Relaxed point defects in ZnBeGe2N4 (I-4)

Each is one defect in a periodic cell, named by the atoms that it adds and removes. Nearby atoms may have rearranged, and its site needn't be the most stable one. Unless it was free, the lattice is the bulk crystal's, which may come from another functional.

Zn in place of one Ge atom (Be10Ge19N40Zn11, charge -1, atomic moments summing to 0.8 μB), loosely relaxed in r2SCAN:
80
Lattice="4.3519 0 8.6473 -8.7038 4.3519 0 -4.3519 -8.7038 0" pbc="T T T"
Zn -4.351 -4.352 0.002
Ge -10.891 -2.176 0.001
Ge -2.171 -2.171 0.001
Zn -8.705 0.001 -0.001
Zn -0.006 0.003 0.009
N -5.46 1.193 1.145
N -5.442 -7.508 1.183
N -7.593 -5.543 1.151
N -3.246 -5.535 1.173
N -9.817 -3.174 1.161
N -5.46 -3.172 1.161
N -1.108 -3.176 1.164
N -7.601 -1.187 1.159
N -3.245 -1.182 1.162
N -7.616 3.163 1.178
Ge -6.526 0.009 2.143
Be -4.354 2.181 2.148
Be -4.356 -6.527 2.18
Ge -10.898 -4.354 2.167
Ge -6.523 -4.365 2.159
Ge -2.186 -4.345 2.171
Be -8.707 -2.182 2.157
Be -4.35 -2.17 2.153
Be -0.004 -2.174 2.163
Ge -2.169 0.005 2.159
N -3.37 -3.259 3.141
N -5.354 -1.066 3.149
N -3.36 -7.629 3.18
N -5.343 -5.419 3.175
N -7.71 -3.285 3.15
N -9.703 -1.074 3.163
N -0.988 -1.076 3.153
N -7.704 1.071 3.153
N -3.363 1.074 3.154
N -5.349 3.285 3.156
Ge -8.703 -4.351 4.32
Ge -4.333 -4.344 4.339
Zn -6.532 -2.175 4.313
Zn -2.175 -2.175 4.315
Ge -8.702 0.006 4.318
Ge -4.352 -0.005 4.316
Zn -6.526 2.178 4.322
Zn -2.153 2.165 4.347
Zn -2.201 -6.519 4.359
Ge -0.016 0.002 4.351
N -7.64 -5.35 5.477
N -3.205 -5.249 5.457
N -9.769 -3.358 5.482
N -5.442 -3.354 5.481
N -1.046 -3.334 5.478
N -7.633 -0.989 5.479
N -3.305 -1.018 5.478
N 1.087 -0.996 5.486
N -1.158 0.912 5.463
N -5.423 0.983 5.48
Zn -4.339 -6.518 6.484
Ge -0.015 -6.514 6.481
Be -6.548 -4.346 6.498
Be -2.174 -4.338 6.458
Ge -4.371 -2.186 6.485
Ge 0.014 -2.163 6.488
Be -6.532 0.001 6.484
Be -2.179 -0.01 6.464
Be 2.184 0.006 6.514
Ge -4.345 2.162 6.479
N -5.626 -5.365 7.509
N -1.177 -5.437 7.483
N -7.55 -3.226 7.489
N -3.181 -3.243 7.487
N 1.187 -3.247 7.49
N -5.543 -1.104 7.489
N -1.182 -1.112 7.487
N 3.196 -1.125 7.487
N 1.265 1.028 7.512
N -3.174 1.092 7.485
Ge -2.172 -6.551 8.621
Zn -4.354 -4.379 8.625
Ge -2.174 -2.181 8.643
Zn 0.011 0.024 8.616
Ge -2.181 2.197 8.625

Be in place of one N atom (Be11Ge20N39Zn10, charge +1), loosely relaxed in r2SCAN:
80
Lattice="4.3519 0 8.6473 -8.7038 4.3519 0 -4.3519 -8.7038 0" pbc="T T T"
Ge -6.53 -2.178 0.007
Ge -2.187 -2.194 0.012
Zn -8.719 -0.023 0.013
Zn -4.371 0.003 0.003
N -9.699 -3.14 1.093
N -7.703 3.102 1.094
N -5.354 -7.588 1.219
N -7.545 -5.577 1.17
N -3.246 -5.558 1.17
N -5.455 -3.173 1.173
N -1.135 -3.201 1.187
N -7.596 -1.186 1.176
N -3.246 -1.178 1.179
N -5.479 1.196 1.165
Be -4.498 -6.281 2.006
Be 0.136 -0.129 1.967
Be -8.691 2.035 2.14
Ge -2.194 -4.375 2.195
Ge -6.543 -4.331 2.169
Ge -10.802 -4.227 2.168
Be -8.693 -2.175 2.158
Be -4.36 -2.176 2.176
Ge -6.526 -0.009 2.164
Ge -2.261 0.022 2.204
Be -4.366 2.185 2.157
N -0.835 -0.873 3.122
N -5.327 3.281 3.133
N -5.339 -5.401 3.168
N -7.713 -3.28 3.171
N -3.331 -3.252 3.178
N -9.776 -1.149 3.202
N -5.341 -1.072 3.159
N -7.734 1.034 3.159
N -3.379 1.104 3.189
Ge -8.7 -4.368 4.327
Ge -0.035 -4.385 4.322
Ge -4.329 -4.327 4.345
Zn -6.523 -2.174 4.325
Zn -2.088 -2.101 4.298
Ge -4.375 -0.002 4.336
Zn -6.564 2.21 4.295
Zn -2.319 -6.649 4.373
Zn -2.149 2.169 4.369
Ge 0.183 0.296 4.494
N -7.639 -5.352 5.501
N -3.296 -5.329 5.527
N -9.776 -3.382 5.493
N -5.421 -3.355 5.488
N -1.076 -3.35 5.469
N -7.639 -0.991 5.471
N -3.268 -0.991 5.463
N 1.071 -1.008 5.523
N -5.457 0.993 5.464
N -1.143 1.009 5.627
Ge -4.382 -6.498 6.544
Be -6.517 -4.345 6.479
Be -2.184 -4.33 6.48
Ge -8.703 -2.166 6.452
Ge -4.338 -2.172 6.478
Ge -0.008 -2.171 6.484
Be -6.543 0.009 6.477
Be -2.203 -0.001 6.52
Be 2.161 -0.034 6.491
Ge -4.369 2.14 6.465
N -7.496 -3.212 7.45
N -1.162 -5.463 7.485
N -5.561 -5.429 7.531
N 1.173 -3.254 7.497
N -3.156 -3.243 7.477
N -5.536 -1.093 7.463
N -1.187 -1.112 7.503
N 3.136 -1.145 7.462
N -3.216 1.075 7.491
N 1.19 1.099 7.512
Zn -8.675 -4.382 8.389
Ge -2.139 -6.545 8.632
Zn -4.299 -4.38 8.639
Zn -0.005 -4.337 8.638
Ge -6.493 -2.177 8.635
Ge -2.212 2.152 8.633

Be in place of one N atom (Be11Ge20N39Zn10, charge +3), loosely relaxed in r2SCAN:
80
Lattice="4.3519 0 8.6473 -8.7038 4.3519 0 -4.3519 -8.7038 0" pbc="T T T"
Zn -8.727 -4.366 0.023
Zn -8.7 -0.019 -0.001
Zn -4.373 -0.021 0.011
Zn -0.019 -0.017 0.026
Ge -6.537 2.154 0.014
N -1.104 -3.157 1.143
N -5.465 -7.498 1.172
N -7.626 -5.546 1.173
N -9.909 -3.161 1.231
N -5.46 -3.187 1.167
N -7.599 -1.209 1.167
N -3.241 -1.187 1.172
N -5.474 1.165 1.175
N -7.632 3.141 1.191
N -3.178 -5.631 1.274
Be -4.618 -6.286 1.963
Ge -6.569 -4.341 2.152
Ge -2.217 -4.176 2.173
Be -8.559 -2.204 2.158
Be -0.013 -2.192 2.168
Be -10.733 -2.134 2.194
Be -4.385 -2.141 2.17
Ge -6.536 -0.016 2.172
Ge -2.188 0.005 2.173
Be -4.356 2.129 2.167
Ge -10.931 -4.513 2.289
N -5.369 -5.406 3.149
N -9.829 -1.119 3.145
N -7.73 -3.294 3.175
N -3.395 -3.225 3.193
N -5.365 -1.077 3.171
N -0.961 -1.047 3.158
N -7.766 1.018 3.161
N -3.362 1.055 3.169
N -5.327 3.196 3.203
Ge -8.694 -4.401 4.339
Ge -0.022 -4.39 4.344
Ge -4.38 -4.344 4.328
Zn -6.524 -2.186 4.334
Ge -4.358 -0.016 4.33
Zn -2.184 2.153 4.319
Zn -2.159 -2.149 4.356
Ge 0.034 -0.056 4.372
Zn -6.549 2.094 4.357
Zn -2.224 -6.593 4.512
N -7.626 -5.376 5.492
N -3.328 -5.367 5.483
N -9.787 -3.418 5.492
N -5.439 -3.378 5.497
N -1.1 -3.396 5.484
N -7.664 -1.032 5.484
N -3.284 -1.003 5.494
N 1.082 -1.049 5.519
N -5.424 0.959 5.507
N -1.048 0.993 5.462
Ge -0.029 -6.556 6.481
Ge -4.391 -6.536 6.518
Be -6.542 -4.389 6.474
Be -2.197 -4.359 6.502
Ge -4.346 -2.196 6.471
Ge -0.021 -2.218 6.499
Be -6.535 -0.007 6.481
Be -2.192 -0.04 6.494
Be 2.167 -0.043 6.515
Ge -4.354 2.153 6.493
N -5.559 -5.452 7.514
N -1.189 -5.48 7.495
N -7.566 -3.293 7.465
N -3.201 -3.269 7.508
N 1.178 -3.28 7.503
N -5.534 -1.115 7.472
N -1.188 -1.128 7.48
N 3.176 -1.111 7.49
N -3.166 1.091 7.493
N 1.157 1.085 7.484
Ge -6.55 -2.212 8.518
Ge -2.224 -6.538 8.634
Zn -0.034 -4.34 8.624
Ge -2.177 -2.192 8.639
Ge 2.164 -2.16 8.63

Be in place of one N atom (Be11Ge20N39Zn10, charge -1), loosely relaxed in r2SCAN:
80
Lattice="4.3519 0 8.6473 -8.7038 4.3519 0 -4.3519 -8.7038 0" pbc="T T T"
Zn -8.712 -4.351 0.023
Zn -4.348 -4.339 0
Ge -10.833 -2.186 0.02
Zn -4.372 0.017 0.001
Ge -6.598 2.165 0.01
N -7.942 2.88 0.982
N -1.225 -3.306 1.133
N -9.634 -3.034 1.109
N -5.449 -7.542 1.152
N -3.287 -5.608 1.2
N -7.577 -5.532 1.164
N -5.457 -3.17 1.168
N -7.553 -1.151 1.16
N -3.265 -1.194 1.151
N -5.46 1.218 1.163
Be -4.546 -6.377 2.034
Be 0.455 -0.44 2.094
Be -8.794 1.909 2.058
Ge -2.231 -4.417 2.21
Ge -6.558 -4.318 2.172
Be -4.362 -2.177 2.168
Be -8.657 -2.101 2.158
Ge -6.5 0.021 2.163
Ge -2.211 -0.011 2.155
Be -4.364 2.216 2.168
Ge -10.702 -3.864 2.523
N -0.912 -1.043 3.047
N -5.374 -5.407 3.163
N -3.368 -3.278 3.179
N -7.693 -3.246 3.188
N -5.335 -1.068 3.161
N -9.686 -1.03 3.197
N -7.706 1.06 3.15
N -3.348 1.071 3.161
N -5.257 3.278 3.17
Zn -2.163 -6.653 4.319
Ge -4.346 -4.363 4.342
Ge 0.009 -4.334 4.338
Zn -6.509 -2.166 4.342
Zn -2.109 -2.13 4.277
Ge -4.354 0.008 4.325
Ge 0.098 0.313 4.341
Zn -6.547 2.264 4.266
Ge -8.696 -4.338 4.356
Zn -2.179 2.166 4.362
N -3.277 -5.373 5.488
N -7.621 -5.34 5.525
N -5.422 -3.377 5.498
N -1.069 -3.334 5.476
N -7.623 -0.983 5.491
N -3.275 -1.009 5.457
N 1.051 -0.942 5.469
N -5.445 1.004 5.454
N -9.722 -3.366 5.592
N -1.159 1 5.608
Ge -4.398 -6.514 6.521
Be -6.528 -4.356 6.513
Be -2.172 -4.337 6.472
Ge -8.673 -2.16 6.51
Ge -4.346 -2.18 6.478
Ge 0.001 -2.127 6.452
Be -6.533 0.014 6.468
Be -2.206 0.001 6.504
Be 2.155 -0.004 6.479
Ge -4.366 2.159 6.478
N 3.109 -1.136 7.446
N -5.565 -5.436 7.539
N -1.169 -5.439 7.488
N -3.159 -3.251 7.473
N -7.49 -3.236 7.511
N 1.154 -3.248 7.465
N -5.548 -1.096 7.45
N -1.184 -1.1 7.491
N -3.2 1.062 7.464
N 1.167 1.118 7.498
Zn -8.729 -4.371 8.505
Ge -2.182 -6.511 8.625
Ge -2.17 -2.176 8.64
Ge 2.153 -2.206 8.637
Zn -4.359 -0.027 8.635

Be in place of one N atom (Be11Ge20N39Zn10, charge -3), loosely relaxed in r2SCAN:
80
Lattice="4.3519 0 8.6473 -8.7038 4.3519 0 -4.3519 -8.7038 0" pbc="T T T"
Ge -6.546 -2.167 0.005
Ge -6.579 2.167 0.035
Zn -8.778 -4.319 0.124
N -7.914 2.868 1.009
N -5.489 -7.538 1.093
N -3.311 -5.495 1.078
N -1.22 -3.327 1.098
N -9.71 -2.973 1.143
N -3.268 -1.219 1.123
N -7.575 -5.517 1.153
N -5.474 -3.156 1.165
N -7.57 -1.137 1.169
N -5.44 1.186 1.154
Be -8.821 1.876 2.004
Be -4.368 -6.529 2.052
Be -4.361 -2.178 2.148
Ge -2.159 -0.05 2.115
Ge -2.253 -4.419 2.18
Ge -6.556 -4.329 2.181
Be -8.693 -2.108 2.152
Ge -6.496 0.024 2.169
Be -4.299 2.188 2.202
Be 0.511 -0.606 2.279
Ge -11.131 -3.514 2.58
N -0.928 -1.153 2.987
N -3.278 1.003 3.15
N -5.367 -5.409 3.151
N -3.372 -3.276 3.171
N -7.712 -3.237 3.176
N -5.33 -1.068 3.162
N -9.692 -0.997 3.202
N -7.701 1.063 3.152
N -5.099 3.087 3.247
Zn -6.542 2.32 4.232
Ge -8.726 -4.382 4.298
Ge -4.365 -4.364 4.324
Ge 0.013 -4.316 4.342
Zn -6.525 -2.169 4.33
Zn -2.1 -2.128 4.268
Ge -4.336 0.019 4.318
Ge 0.215 0.306 4.336
Zn -2.165 2.16 4.341
Zn -2.175 -6.531 4.413
N -7.591 -5.316 5.535
N -3.312 -5.317 5.534
N -5.424 -3.363 5.49
N -1.079 -3.333 5.488
N -7.629 -0.986 5.487
N -3.263 -1.016 5.451
N 1.062 -0.978 5.535
N -5.431 0.99 5.466
N -9.721 -3.372 5.561
N -1.124 0.998 5.593
Be -6.517 0.011 6.449
Ge -4.414 -6.5 6.532
Be -6.538 -4.357 6.521
Be -2.195 -4.33 6.492
Ge -8.677 -2.179 6.504
Ge -4.34 -2.181 6.469
Ge 0 -2.139 6.474
Be -2.182 0.02 6.496
Be 2.165 -0.034 6.482
Ge -4.344 2.174 6.455
N 1.16 -3.264 7.449
N -5.536 -1.087 7.414
N -1.192 -5.446 7.459
N -3.185 -3.253 7.501
N -7.49 -3.23 7.513
N -1.201 -1.109 7.494
N 3.141 -1.134 7.453
N -3.175 1.077 7.458
N 1.153 1.127 7.482
N -5.563 -5.42 7.564
Ge -2.198 -6.512 8.62
Zn -8.695 -4.368 8.583
Zn -0.043 -4.313 8.607
Ge 2.157 -2.217 8.61
Ge -6.491 -2.139 8.646
Zn -4.344 -0.027 8.599
Zn -0.01 0.003 8.634

Be in place of one N atom (Be11Ge20N39Zn10, charge +2, atomic moments summing to 0.7 μB), loosely relaxed in r2SCAN:
80
Lattice="4.3519 0 8.6473 -8.7038 4.3519 0 -4.3519 -8.7038 0" pbc="T T T"
Zn -8.708 -4.37 0.004
Zn -8.713 -0.021 0.011
Zn -4.37 -0.027 0.016
Zn -0.004 -0.017 0.03
Ge -6.545 2.159 0.025
N -9.809 -3.107 1.132
N -5.459 -7.503 1.172
N -7.618 -5.549 1.168
N -5.455 -3.195 1.171
N -1.103 -3.153 1.161
N -7.585 -1.201 1.163
N -3.237 -1.187 1.184
N -5.47 1.166 1.175
N -7.611 3.159 1.203
N -3.167 -5.642 1.263
Be -4.597 -6.313 1.98
Be -8.56 -2.203 2.124
Ge -6.564 -4.35 2.157
Ge -2.206 -4.205 2.183
Be -10.732 -2.209 2.183
Be -0.003 -2.164 2.195
Be -4.377 -2.147 2.178
Ge -6.533 -0.011 2.173
Ge -2.168 -0.002 2.191
Be -4.352 2.132 2.167
Ge -10.884 -4.441 2.252
N -9.839 -1.143 3.143
N -5.364 -5.415 3.155
N -7.73 -3.295 3.168
N -3.387 -3.234 3.197
N -5.36 -1.075 3.175
N -0.939 -1.021 3.188
N -7.768 1.01 3.166
N -3.355 1.059 3.167
N -5.323 3.202 3.18
Ge -8.704 -4.4 4.332
Ge -4.367 -4.355 4.335
Ge -0.046 -4.411 4.332
Zn -6.527 -2.189 4.331
Zn -2.138 -2.129 4.35
Ge -4.356 -0.004 4.331
Zn -6.57 2.133 4.341
Zn -2.179 2.148 4.34
Ge 0.041 0.058 4.414
Zn -2.359 -6.738 4.451
N -7.632 -5.368 5.493
N -3.328 -5.392 5.486
N -9.798 -3.421 5.487
N -5.436 -3.38 5.495
N -1.106 -3.405 5.481
N -7.672 -1.036 5.477
N -3.286 -0.998 5.494
N 1.064 -1.048 5.533
N -5.435 0.979 5.49
N -1.133 0.983 5.561
Ge -0.045 -6.559 6.468
Ge -4.415 -6.54 6.535
Be -6.547 -4.384 6.478
Be -2.199 -4.374 6.486
Ge -4.34 -2.193 6.465
Ge -0.024 -2.219 6.491
Be 2.154 -0.055 6.515
Be -6.539 0.004 6.466
Be -2.204 -0.022 6.516
Ge -4.361 2.157 6.493
N -5.532 -1.091 7.441
N -1.19 -5.481 7.495
N -5.569 -5.443 7.525
N -7.566 -3.282 7.459
N -3.186 -3.27 7.489
N 1.178 -3.283 7.507
N -1.19 -1.135 7.49
N 3.174 -1.111 7.501
N -3.195 1.097 7.516
N 1.153 1.083 7.492
Ge -6.528 -2.197 8.495
Ge -2.217 -6.544 8.635
Zn -0.024 -4.354 8.628
Ge -2.174 -2.2 8.64
Ge 2.163 -2.165 8.64

Be in place of one N atom (Be11Ge20N39Zn10, charge -2, atomic moments summing to 0.5 μB), loosely relaxed in r2SCAN:
80
Lattice="4.3519 0 8.6473 -8.7038 4.3519 0 -4.3519 -8.7038 0" pbc="T T T"
Zn -8.723 -4.345 0.031
Zn -4.355 -4.345 0.004
Ge -10.839 -2.183 0.032
Ge -6.597 2.173 0.015
N -7.934 2.889 0.99
N -5.48 -7.536 1.126
N -1.222 -3.309 1.127
N -9.645 -3.038 1.121
N -3.279 -1.2 1.137
N -3.298 -5.587 1.175
N -7.583 -5.522 1.16
N -5.464 -3.164 1.165
N -7.561 -1.145 1.166
N -5.457 1.217 1.161
Be -4.473 -6.482 2.097
Ge -2.208 -0.014 2.136
Be -8.805 1.916 2.055
Ge -2.24 -4.422 2.198
Ge -6.556 -4.321 2.174
Be -4.363 -2.177 2.16
Be -8.666 -2.104 2.163
Be 0.466 -0.462 2.157
Ge -6.502 0.027 2.164
Be -4.35 2.221 2.173
Ge -10.765 -3.845 2.564
N -0.932 -1.069 3.016
N -5.373 -5.407 3.154
N -3.37 -3.274 3.174
N -7.696 -3.235 3.188
N -5.336 -1.064 3.161
N -9.688 -1.021 3.197
N -7.707 1.064 3.153
N -3.345 1.067 3.153
N -5.229 3.27 3.174
Zn -2.18 -6.632 4.321
Ge -4.352 -4.366 4.331
Ge 0.006 -4.329 4.341
Zn -6.511 -2.162 4.342
Zn -2.101 -2.124 4.27
Ge -4.35 0.014 4.322
Ge 0.188 0.321 4.294
Zn -2.164 2.158 4.348
Zn -6.554 2.291 4.263
Ge -8.693 -4.338 4.354
N -3.284 -5.358 5.494
N -7.611 -5.341 5.523
N -5.423 -3.374 5.495
N -1.075 -3.332 5.48
N -7.624 -0.981 5.493
N -3.273 -1.008 5.453
N 1.053 -0.961 5.506
N -5.443 1.006 5.454
N -9.719 -3.364 5.591
N -1.133 0.987 5.575
Ge -4.403 -6.521 6.506
Be -6.53 -4.356 6.515
Be -2.178 -4.337 6.473
Ge -8.675 -2.16 6.515
Ge -4.346 -2.178 6.475
Ge 0.003 -2.133 6.468
Be -6.532 0.013 6.471
Be -2.191 0.005 6.489
Be 2.153 -0.009 6.485
Ge -4.361 2.164 6.476
N -5.546 -1.1 7.45
N -5.563 -5.437 7.535
N -1.18 -5.435 7.481
N 1.155 -3.265 7.471
N -7.488 -3.236 7.513
N -3.163 -3.25 7.474
N -1.199 -1.101 7.491
N 3.119 -1.136 7.454
N -3.189 1.065 7.458
N 1.158 1.122 7.487
Zn -8.728 -4.362 8.536
Ge -2.194 -6.51 8.622
Ge -2.18 -2.172 8.644
Ge 2.15 -2.211 8.632
Zn -4.356 -0.024 8.627
Zn -0.022 0.018 8.638

Be in place of one Ge atom (Be11Ge19N40Zn10, charge -2), loosely relaxed in r2SCAN:
80
Lattice="4.3519 0 8.6473 -8.7038 4.3519 0 -4.3519 -8.7038 0" pbc="T T T"
Zn -8.717 -4.361 0.001
Ge -10.876 -2.182 0.008
Zn -8.699 0.008 0
Zn -4.335 -0.004 0.006
Zn -0.003 -0.009 0.004
N -5.454 -7.522 1.157
N -7.595 -5.536 1.159
N -3.247 -5.536 1.163
N -9.819 -3.181 1.171
N -5.453 -3.168 1.161
N -1.108 -3.172 1.163
N -7.598 -1.19 1.163
N -3.231 -1.18 1.175
N -5.459 1.179 1.159
N -7.597 3.161 1.157
Be -4.332 -6.581 2.203
Ge -6.521 -4.359 2.16
Ge -2.177 -4.352 2.167
Ge -10.952 -4.331 2.217
Be -8.717 -2.184 2.163
Be -4.338 -2.167 2.163
Be -0.022 -2.126 2.205
Ge -6.534 0.005 2.164
Ge -2.103 -0.027 2.218
Be -4.353 2.176 2.167
N -3.349 1.075 3.15
N -3.426 -7.677 3.201
N -5.346 -5.415 3.164
N -7.706 -3.283 3.158
N -3.35 -3.273 3.169
N -9.707 -1.079 3.171
N -5.347 -1.068 3.161
N -0.923 -1.031 3.207
N -7.71 1.066 3.164
N -5.35 3.278 3.151
Zn -2.239 -6.587 4.302
Ge -8.707 -4.365 4.315
Ge -4.338 -4.36 4.327
Ge -0.01 -4.347 4.328
Zn -6.526 -2.176 4.323
Zn -2.114 -2.121 4.304
Ge -4.342 0.013 4.315
Be -0.002 -0.001 4.322
Zn -2.113 2.116 4.343
Zn -6.581 2.236 4.344
N 1.029 -0.924 5.435
N -1.028 0.919 5.44
N -7.624 -5.354 5.473
N -3.28 -5.352 5.494
N -9.769 -3.364 5.478
N -5.417 -3.36 5.486
N -1.071 -3.357 5.496
N -7.635 -0.997 5.486
N -3.286 -0.994 5.48
N -5.428 0.995 5.475
Ge -4.378 -6.602 6.426
Ge 0.027 -2.104 6.426
Be -2.125 0.023 6.439
Be 2.121 -0.018 6.436
Be -6.522 -4.365 6.481
Be -2.178 -4.354 6.478
Ge -8.711 -2.186 6.478
Ge -4.347 -2.17 6.482
Be -6.538 0.016 6.483
Ge -4.353 2.175 6.476
N -5.522 -5.466 7.47
N -1.18 -5.461 7.482
N -7.52 -3.249 7.483
N -3.174 -3.246 7.488
N 1.173 -3.234 7.475
N -5.536 -1.103 7.484
N -1.179 -1.099 7.487
N 3.17 -1.106 7.476
N -3.171 1.107 7.48
N 1.183 1.103 7.485
Ge -2.176 -6.542 8.646
Zn 0.006 -4.348 8.635
Ge -2.165 -2.172 8.638
Ge 2.172 -2.173 8.645
Ge -2.172 2.184 8.641

Be in place of one Ge atom (Be11Ge19N40Zn10, charge -1, atomic moments summing to 0.8 μB), loosely relaxed in r2SCAN:
80
Lattice="4.3519 0 8.6473 -8.7038 4.3519 0 -4.3519 -8.7038 0" pbc="T T T"
Ge -6.521 -6.535 0.004
Zn -8.713 -4.362 0.002
Ge -10.876 -2.182 0.003
Ge -6.525 -2.18 0.003
Ge -2.18 -2.172 0
Zn -4.339 -0.003 0.018
Zn -0.002 -0.005 0.002
N -5.453 -7.521 1.157
N -7.597 -5.539 1.166
N -3.246 -5.534 1.155
N -9.815 -3.182 1.166
N -5.454 -3.172 1.167
N -1.105 -3.174 1.156
N -7.599 -1.184 1.167
N -3.236 -1.18 1.174
N -5.46 1.182 1.167
N -7.598 3.161 1.153
Be -4.333 -6.578 2.191
Ge -6.518 -4.363 2.166
Ge -2.178 -4.353 2.163
Ge -10.946 -4.325 2.202
Be -8.717 -2.182 2.163
Be -4.341 -2.169 2.165
Be -0.023 -2.13 2.189
Ge -6.539 0.009 2.171
Ge -2.107 -0.03 2.206
Be -4.352 2.174 2.167
N -3.419 -7.67 3.192
N -5.338 -5.429 3.17
N -7.702 -3.285 3.158
N -3.349 -3.275 3.168
N -9.707 -1.079 3.168
N -5.351 -1.066 3.161
N -0.932 -1.034 3.197
N -7.718 1.077 3.173
N -3.342 1.07 3.159
N -5.362 3.284 3.163
Be 0.006 -0.004 4.226
Zn -2.227 -6.589 4.299
Ge -8.695 -4.365 4.315
Ge -4.332 -4.359 4.326
Ge -0.018 -4.351 4.328
Zn -6.526 -2.176 4.326
Zn -2.125 -2.121 4.297
Ge -4.354 0.012 4.315
Zn -2.104 2.105 4.328
Zn -6.593 2.245 4.327
N -7.606 -5.375 5.469
N -3.271 -5.355 5.49
N -9.76 -3.371 5.481
N -5.415 -3.365 5.484
N -1.079 -3.353 5.491
N -7.637 -0.993 5.485
N -3.293 -0.987 5.482
N 0.985 -0.883 5.465
N -0.992 0.888 5.474
N -5.448 1.016 5.471
Ge -4.342 -6.58 6.452
Be -6.513 -4.365 6.479
Be -2.177 -4.352 6.484
Ge -8.706 -2.184 6.48
Ge -4.351 -2.172 6.481
Ge -0.007 -2.124 6.452
Be -6.545 0.015 6.481
Be -2.137 -0.005 6.457
Be 2.136 0.003 6.455
Ge -4.353 2.175 6.479
N -5.518 -5.475 7.466
N -1.179 -5.459 7.482
N -7.517 -3.254 7.479
N -3.176 -3.246 7.49
N 1.17 -3.226 7.47
N -5.537 -1.1 7.48
N -1.185 -1.098 7.501
N 3.167 -1.104 7.471
N -3.164 1.105 7.473
N 1.189 1.098 7.498
Zn 0.005 -4.346 8.637
Zn -4.347 0.005 8.644
Ge -2.171 2.181 8.644

Ge in place of one N atom (Be10Ge21N39Zn10, charge +1), loosely relaxed in r2SCAN:
80
Lattice="4.3519 0 8.6473 -8.7038 4.3519 0 -4.3519 -8.7038 0" pbc="T T T"
Zn -8.741 -0.023 0.004
Zn -8.686 4.324 0.006
N -5.45 -7.504 1.147
N -7.617 -5.555 1.118
N -3.254 -5.454 1.055
N -9.728 -3.182 1.067
N -5.498 -3.166 1.136
N -5.447 1.146 1.135
N -7.571 3.112 1.125
N -1.099 -3.168 1.169
N -7.62 -1.189 1.158
N -3.233 -1.199 1.152
Be -4.568 -6.164 1.929
Ge -10.687 -4.503 2.053
Ge -6.634 -4.294 2.118
Ge -2.202 -4.328 2.132
Be -8.726 -2.18 2.125
Be -4.372 -2.174 2.144
Ge -6.524 -0.017 2.138
Be -4.307 2.108 2.14
Ge -2.163 -0.02 2.159
Be -8.682 2.166 2.156
Ge -3.425 -7.455 3.103
N -5.468 -5.333 3.116
N -3.384 -3.286 3.142
N -9.729 -1.069 3.139
N -5.354 -1.084 3.145
N -3.336 1.036 3.145
N -7.697 1.065 3.141
N -7.779 -3.248 3.153
N -0.981 -1.097 3.161
N -5.242 3.162 3.151
Ge -8.694 -4.39 4.31
Ge -4.415 -4.337 4.284
Zn -6.542 -2.179 4.3
Zn -2.199 -2.204 4.319
Ge -8.678 0.013 4.303
Ge -4.354 -0.018 4.307
Zn -6.524 2.17 4.321
Zn -2.178 2.152 4.311
Ge -0.083 -0.13 4.533
Zn -1.97 -6.293 4.6
N -7.636 -5.363 5.485
N -3.375 -5.35 5.477
N -9.784 -3.405 5.482
N -5.458 -3.371 5.473
N -1.084 -3.394 5.468
N -7.642 -1.008 5.471
N -3.299 -1.022 5.467
N -5.426 0.97 5.472
N 1.07 -1.106 5.577
N -1.189 0.944 5.573
Ge -4.416 -6.573 6.483
Be -6.546 -4.378 6.473
Be -2.198 -4.329 6.482
Ge -0.024 -2.252 6.535
Ge -8.674 -2.199 6.496
Ge -4.376 -2.19 6.459
Be 2.161 -0.052 6.507
Be -6.523 -0.015 6.478
Be -2.248 -0.032 6.513
Ge -4.362 2.151 6.475
N -1.204 -5.478 7.437
N -3.171 -3.252 7.44
N -5.566 -5.485 7.464
N -7.524 -3.271 7.486
N 1.192 -3.287 7.493
N -5.542 -1.12 7.459
N -1.202 -1.132 7.48
N 3.179 -1.119 7.488
N -3.22 1.059 7.485
N 1.16 1.077 7.454
Ge -2.206 -6.544 8.599
Zn -4.339 -4.387 8.551
Zn -0.059 -4.322 8.59
Ge -6.518 -2.187 8.627
Ge -2.214 -2.172 8.629
Ge 2.183 -2.195 8.639
Zn 0 -0.044 8.632
Ge -2.183 2.109 8.608
